Relaxed surfaces of BeCoSi (P4/nmm)

Miller indices refer to the conventional cell with roughly a = 3.3 Å, c = 5.6 Å. A slab's termination, or an adsorbate's site, needn't be the most stable one. Unless it was free, the lattice is the bulk crystal's, which may come from another functional.

A (001) slab (4 Be, 4 Co and 4 Si atoms), relaxed in r2SCAN with the first 4 atoms held:
12
Lattice="3.3313 0 0 0 3.3313 0 0 0 22.9519" pbc="T T F"
Co 0 1.666 10.323
Si 1.666 0 10.35
Co 1.666 0 12.629
Si 0 1.666 12.602
Si 0 1.666 6.93
Co 1.666 0 7.095
Be 0 0 8.683
Be 1.666 1.666 8.683
Be 0 0 14.269
Be 1.666 1.666 14.269
Co 0 1.666 15.857
Si 1.666 0 16.022

A (111) slab (10 Be, 10 Co and 10 Si atoms, net moment 2.5 μB), relaxed in r2SCAN with the first 10 atoms held:
30
Lattice="4.7111 0 0 2.3556 6.0677 0 0 0 23.5983" pbc="T T F"
Si 3.533 2.243 10.065
Co 1.178 2.267 10.076
Co 3.533 5.296 11.352
Si 5.889 5.321 11.362
Be 2.356 3.324 11.799
Be 4.711 3.324 11.799
Si 1.178 1.328 12.236
Co 3.533 1.353 12.247
Si 3.533 4.406 13.533
Co 5.889 4.381 13.522
Si 3.533 0.969 6.902
Co 1.178 1.127 7.392
Be 2.388 5.18 7.475
Be 4.679 5.18 7.475
Si 5.889 3.32 7.72
Co 3.533 3.027 7.949
Co 3.533 0.188 9.232
Si 1.178 0.105 9.285
Be 2.336 4.216 9.63
Be 4.731 4.216 9.63
Be 2.336 2.433 13.968
Be 4.731 2.433 13.968
Si 3.533 0.476 14.314
Co 1.178 0.393 14.366
Co 3.533 3.622 15.649
Si 5.889 3.329 15.878
Be 2.388 1.468 16.123
Be 4.679 1.468 16.123
Co 5.889 5.522 16.207
Si 3.533 5.68 16.697

A (110) slab (10 Be, 10 Co and 10 Si atoms), relaxed in r2SCAN with the first 8 atoms held:
30
Lattice="4.7111 0 0 0 5.5918 0 0 0 25.7979" pbc="T T F"
Be 0 0 11.721
Be 2.356 0 11.721
Co 3.533 1.643 12.899
Si 1.178 1.67 12.899
Co 1.178 3.949 12.899
Si 3.533 3.922 12.899
Be 0 0 14.077
Be 2.356 0 14.077
Be 0 0 7.484
Si 1.573 1.795 8.146
Si 3.138 3.797 8.146
Co 3.964 1.735 8.447
Co 0.747 3.857 8.447
Be 2.356 0 9.335
Be 0 0 9.558
Co 0.902 1.658 10.584
Si 3.216 1.775 10.552
Si 1.495 3.817 10.552
Co 3.809 3.934 10.584
Co 0.902 1.658 15.214
Si 3.216 1.775 15.246
Si 1.495 3.817 15.246
Co 3.809 3.934 15.214
Be 0 0 16.239
Be 2.356 0 16.463
Co 3.964 1.735 17.351
Co 0.747 3.857 17.351
Si 1.573 1.795 17.652
Si 3.138 3.797 17.652
Be 0 0 18.314
